Relaxed structures: P6/mmm YSi2(10-11) on Pm-3m SrMg(100)

4 cells of YSi2(10-11) on 5 of SrMg(100), with [1-210] along [010]; the film is strained by +2.8% and −1.6% in the plane and −0.5% along its normal. The learned potential PET-MAD placed the film on the substrate, for up to three pairs of terminations. DFT then relaxed up to 6 Å on each side of the interface, with the rest of the substrate held and the rest of the film rigid, and the same atoms of each slab alone.

The interface (15 Mg, 40 Si, 15 Sr and 20 Y atoms), relaxed in r2SCAN+rVV10:
90
Lattice="4.1791 0 0 0 20.8954 0 0 0 38.4" pbc="T T F"
Sr 4.177 0.006 7.528
Sr 4.177 4.185 7.528
Sr 4.177 8.364 7.528
Sr 4.177 12.543 7.528
Sr 4.177 16.722 7.528
Mg 2.089 2.093 9.597
Mg 2.089 6.272 9.597
Mg 2.089 10.451 9.597
Mg 2.089 14.63 9.597
Mg 2.089 18.809 9.597
Sr 4.176 0 11.657
Sr 4.176 4.179 11.657
Sr 4.176 8.358 11.657
Sr 4.176 12.537 11.657
Sr 4.176 16.716 11.657
Mg 2.084 6.047 13.655
Mg 2.085 19.067 13.704
Mg 2.085 2.12 14.077
Mg 2.083 10.958 14.211
Mg 2.084 14.148 14.159
Sr 4.17 8.283 15.279
Sr 4.172 16.848 15.357
Sr 4.173 4.486 16.088
Sr 4.174 20.68 16.178
Sr 4.169 12.448 17.067
Mg 2.082 15.172 17.233
Mg 2.086 2.152 17.334
Mg 2.08 9.731 17.332
Mg 2.081 6.817 17.731
Mg 2.08 18.182 17.838
Si 4.172 16.163 18.813
Si 2.078 0.05 18.934
Si 4.169 5.75 19.269
Si 2.078 11.246 19.385
Si 4.166 1.339 19.963
Y 4.166 8.857 20.017
Y 2.076 3.675 20.105
Y 2.077 14.093 20.185
Y 4.166 19.202 20.164
Si 2.076 6.59 20.424
Si 4.167 11.834 20.421
Si 2.076 16.982 20.358
Si 4.165 2.726 21.996
Si 2.075 8.149 22.131
Si 4.165 13.367 22.169
Si 2.075 18.49 22.163
Y 2.075 0.6 22.498
Y 4.164 5.845 22.583
Y 2.075 11.079 22.595
Y 4.164 16.296 22.593
Si 4.164 8.791 22.947
Si 2.075 3.562 22.952
Si 2.075 13.982 23.012
Si 4.164 19.237 22.974
Si 2.074 5.089 24.705
Si 4.164 10.313 24.705
Si 2.074 15.537 24.705
Si 4.164 20.761 24.705
Y 4.164 2.85 25.131
Y 2.075 8.074 25.131
Y 4.164 13.298 25.131
Y 2.075 18.522 25.131
Si 2.076 0.616 25.556
Si 4.166 5.84 25.556
Si 2.076 11.064 25.556
Si 4.166 16.288 25.556
Si 2.076 2.174 27.31
Si 4.166 7.398 27.31
Si 2.076 12.621 27.31
Si 4.166 17.845 27.31
Y 2.073 5.138 27.723
Y 4.162 10.362 27.723
Y 2.073 15.585 27.723
Y 4.162 20.809 27.723
Si 4.166 2.937 28.132
Si 2.077 8.161 28.132
Si 4.166 13.385 28.132
Si 2.077 18.608 28.132
Si 4.167 4.329 30.064
Si 2.078 9.553 30.064
Si 4.167 14.776 30.064
Si 2.078 20 30.064
Y 2.073 2.108 30.212
Y 4.162 7.332 30.212
Y 2.073 12.556 30.212
Y 4.162 17.779 30.212
Si 2.078 5.152 30.9
Si 4.168 10.376 30.9
Si 2.078 15.6 30.9
Si 4.168 20.823 30.9

The strained slab of P6/mmm YSi2(10-11) alone (40 Si and 20 Y atoms), relaxed in r2SCAN+rVV10:
60
Lattice="4.1791 0 0 0 20.8954 0 0 0 25.6" pbc="T T F"
Si 2.066 0.638 7.056
Si 4.155 5.862 7.056
Si 2.066 11.086 7.055
Si 4.156 16.31 7.055
Y 2.066 3.702 7.765
Y 4.155 8.925 7.765
Y 2.066 14.149 7.766
Y 4.155 19.373 7.766
Si 4.155 1.551 7.884
Si 2.066 6.775 7.884
Si 4.156 11.998 7.886
Si 2.066 17.222 7.885
Si 4.155 2.907 9.814
Si 2.066 8.131 9.813
Si 4.156 13.355 9.814
Si 2.066 18.579 9.814
Y 2.066 0.694 10.241
Y 4.155 5.918 10.241
Y 2.066 11.142 10.241
Y 4.156 16.366 10.241
Si 2.066 3.667 10.602
Si 4.156 8.89 10.602
Si 2.066 14.114 10.603
Si 4.155 19.338 10.602
Si 2.066 5.168 12.37
Si 4.156 10.392 12.37
Si 2.066 15.616 12.37
Si 4.156 20.84 12.37
Y 4.156 2.93 12.797
Y 2.067 8.153 12.797
Y 4.156 13.377 12.797
Y 2.067 18.601 12.797
Si 2.068 0.695 13.221
Si 4.158 5.919 13.221
Si 2.068 11.143 13.221
Si 4.158 16.367 13.221
Si 2.068 2.253 14.976
Si 4.158 7.477 14.976
Si 2.068 12.701 14.976
Si 4.158 17.925 14.976
Y 2.065 5.217 15.389
Y 4.154 10.441 15.389
Y 2.065 15.665 15.389
Y 4.154 20.889 15.389
Si 4.158 3.016 15.798
Si 2.069 8.24 15.798
Si 4.158 13.464 15.798
Si 2.069 18.688 15.798
Si 4.159 4.408 17.729
Si 2.07 9.632 17.729
Si 4.159 14.856 17.729
Si 2.07 20.08 17.729
Y 2.065 2.187 17.878
Y 4.154 7.411 17.878
Y 2.065 12.635 17.878
Y 4.154 17.859 17.878
Si 4.16 0.007 18.565
Si 2.07 5.231 18.565
Si 4.16 10.455 18.565
Si 2.07 15.679 18.565

The interface (15 Mg, 40 Si, 15 Sr and 20 Y atoms), relaxed in r2SCAN+rVV10:
90
Lattice="4.1791 0 0 0 20.8954 0 0 0 38.4" pbc="T T F"
Mg 2.089 2.089 6.985
Mg 2.089 6.268 6.985
Mg 2.089 10.447 6.985
Mg 2.089 14.626 6.985
Mg 2.089 18.805 6.985
Sr 0 0 9.028
Sr 0 4.179 9.028
Sr 0 8.358 9.028
Sr 0 12.537 9.028
Sr 0 16.716 9.028
Mg 2.093 2.092 11.118
Mg 2.093 6.272 11.118
Mg 2.093 10.451 11.118
Mg 2.093 14.63 11.118
Mg 2.093 18.809 11.118
Sr 0.019 4.237 13.028
Sr 0.011 8.287 13.011
Sr 0.025 16.714 13.074
Sr 0.015 12.623 13.293
Sr 0.031 0.031 13.447
Mg 2.097 10.292 14.829
Mg 2.134 6.215 15.069
Mg 2.112 2.637 15.206
Mg 2.13 14.92 15.26
Mg 2.143 18.39 15.281
Sr 0.059 8.46 17.061
Sr 0.116 4.589 17.551
Sr 2.325 0.193 17.671
Sr 0.142 16.642 17.718
Sr 2.361 12.171 17.784
Si 0.26 10.155 19.659
Si 2.273 15.055 19.662
Si 0.217 20.222 19.882
Si 2.258 4.611 19.993
Y 2.277 7.731 20.571
Y 0.203 2.42 20.672
Y 2.293 18.123 20.703
Si 0.179 5.502 20.802
Y 0.219 12.998 20.759
Si 2.301 0.211 20.906
Si 2.329 10.729 20.886
Si 0.197 15.91 20.878
Si 0.202 6.967 22.645
Si 2.295 1.7 22.718
Si 2.296 12.192 22.723
Si 0.212 17.38 22.715
Y 2.292 4.722 23.094
Y 0.209 9.938 23.113
Y 2.302 15.17 23.139
Y 0.21 20.378 23.127
Si 0.206 2.443 23.5
Si 2.292 7.67 23.475
Si 2.303 18.099 23.526
Si 0.206 12.854 23.56
Si 0.21 3.943 25.257
Si 2.299 9.167 25.257
Si 0.21 14.391 25.257
Si 2.299 19.615 25.257
Y 2.3 1.704 25.683
Y 0.21 6.928 25.683
Y 2.3 12.152 25.683
Y 0.21 17.376 25.683
Si 2.301 4.694 26.108
Si 0.212 9.918 26.108
Si 2.301 15.142 26.108
Si 0.212 20.365 26.108
Si 0.211 1.028 27.862
Si 2.301 6.252 27.862
Si 0.211 11.476 27.862
Si 2.301 16.7 27.862
Y 0.208 3.992 28.275
Y 2.298 9.216 28.275
Y 0.208 14.44 28.275
Y 2.298 19.663 28.275
Si 2.302 1.791 28.684
Si 0.212 7.015 28.684
Si 2.302 12.239 28.684
Si 0.212 17.463 28.684
Si 2.302 3.183 30.616
Si 0.213 8.407 30.616
Si 2.302 13.63 30.616
Si 0.213 18.854 30.616
Y 0.208 0.962 30.764
Y 2.298 6.186 30.764
Y 0.208 11.41 30.764
Y 2.298 16.634 30.764
Si 0.214 4.006 31.452
Si 2.303 9.23 31.452
Si 0.214 14.454 31.452
Si 2.303 19.678 31.452
